Relaxed surfaces of Rh5Mn2Fe2Hg3 (I-4m2)

Miller indices refer to the conventional cell with roughly a = 3.0 Å, c = 42.4 Å. A slab's termination, or an adsorbate's site, needn't be the most stable one. Unless it was free, the lattice is the bulk crystal's, which may come from another functional.

A (001) slab (8 Fe, 12 Hg, 8 Mn and 20 Rh atoms, net moment 0.1 μB), relaxed in r2SCAN with the first 42 atoms held:
48
Lattice="3.0162 0 0 0 6.0324 0 0 0 56.7251" pbc="T T F"
Rh 1.508 1.508 11.82
Rh 1.508 4.524 11.82
Fe 0 0 13.223
Fe 0 3.016 13.223
Rh 1.508 1.508 14.7
Rh 1.508 4.524 14.7
Mn 0 0 16.259
Mn 0 3.016 16.259
Rh 1.508 1.508 17.766
Rh 1.508 4.524 17.766
Mn 0 0 19.274
Mn 0 3.016 19.274
Rh 1.508 1.508 20.833
Rh 1.508 4.524 20.833
Fe 0 0 22.31
Fe 0 3.016 22.31
Rh 1.508 1.508 23.712
Rh 1.508 4.524 23.712
Hg 0 0 25.65
Hg 0 3.016 25.65
Hg 0 1.508 28.363
Hg 0 4.524 28.363
Hg 1.508 1.508 31.075
Hg 1.508 4.524 31.075
Rh 0 0 33.013
Rh 0 3.016 33.013
Fe 1.508 1.508 34.415
Fe 1.508 4.524 34.415
Rh 0 0 35.892
Rh 0 3.016 35.892
Mn 1.508 1.508 37.452
Mn 1.508 4.524 37.452
Rh 0 0 38.959
Rh 0 3.016 38.959
Mn 1.508 1.508 40.466
Mn 1.508 4.524 40.466
Rh 0 0 42.026
Rh 0 3.016 42.026
Fe 1.508 1.508 43.502
Fe 1.508 4.524 43.502
Rh 0 0 44.905
Rh 0 3.016 44.905
Hg 1.508 0 7.145
Hg 0 0 9.915
Hg 0 3.016 9.906
Hg 1.508 1.495 46.815
Hg 1.508 4.537 46.815
Hg 1.508 3.016 49.508
